Relaxed point defects in ScHf3Ge4Pt4 (P-43m)

Each is one defect in a periodic cell, named by the atoms that it adds and removes. Nearby atoms may have rearranged, and its site needn't be the most stable one. Unless it was free, the lattice is the bulk crystal's, which may come from another functional.

One Hf vacancy (Ge16Hf11Pt16Sc4), relaxed in r2SCAN:
47
Lattice="6.1451 -6.1451 -6.1451 6.1451 6.1451 -6.1451 6.1451 6.1451 6.1451" pbc="T T T"
Ge 9.211 -3.059 -9.204
Hf 9.241 0.034 -9.225
Pt 10.813 1.644 -7.763
Pt 7.711 -1.507 -7.689
Hf 9.241 3.107 -6.153
Hf 15.325 3.065 -6.153
Sc 6.116 -6.114 -6.113
Hf 9.18 -3.038 -6.11
Sc 6.16 -0.005 -6.113
Ge 9.232 0.03 -6.149
Sc 12.305 0.032 -6.15
Ge 6.138 3.086 -6.139
Ge 12.283 3.087 -6.108
Pt 10.727 -1.513 -4.606
Pt 7.711 1.571 -4.611
Pt 10.71 4.638 -4.574
Pt 16.855 4.601 -4.611
Pt 7.608 -4.5 -4.5
Pt 4.668 -1.618 -4.501
Ge 9.225 -3.059 -3.059
Ge 6.138 0.037 -3.058
Hf 9.18 -0.008 -3.08
Ge 12.283 0.006 -3.059
Hf 6.138 3.085 -3.059
Ge 9.211 3.086 -3.059
Hf 12.283 3.086 -3.059
Ge 6.138 6.134 -3.059
Ge 12.283 6.166 -3.059
Hf 3.096 -0.008 -3.038
Hf 9.18 6.18 -3.038
Pt 7.608 -1.618 -1.618
Pt 1.549 -1.513 -1.513
Pt 10.71 1.534 -1.544
Pt 4.565 1.571 -1.507
Pt 7.711 4.601 -1.507
Pt 10.727 7.684 -1.512
Ge 3.044 0.031 0.031
Sc 6.116 -0.005 -0.005
Ge 9.191 -0.003 -0.003
Ge 6.138 3.086 0.021
Hf 9.241 3.065 0.035
Ge 12.283 3.086 -0.011
Ge 9.232 6.141 0.03
Pt 7.694 1.54 1.54
Pt 7.711 7.679 1.571
Hf 6.138 3.086 3.086
Ge 9.197 3.087 3.087
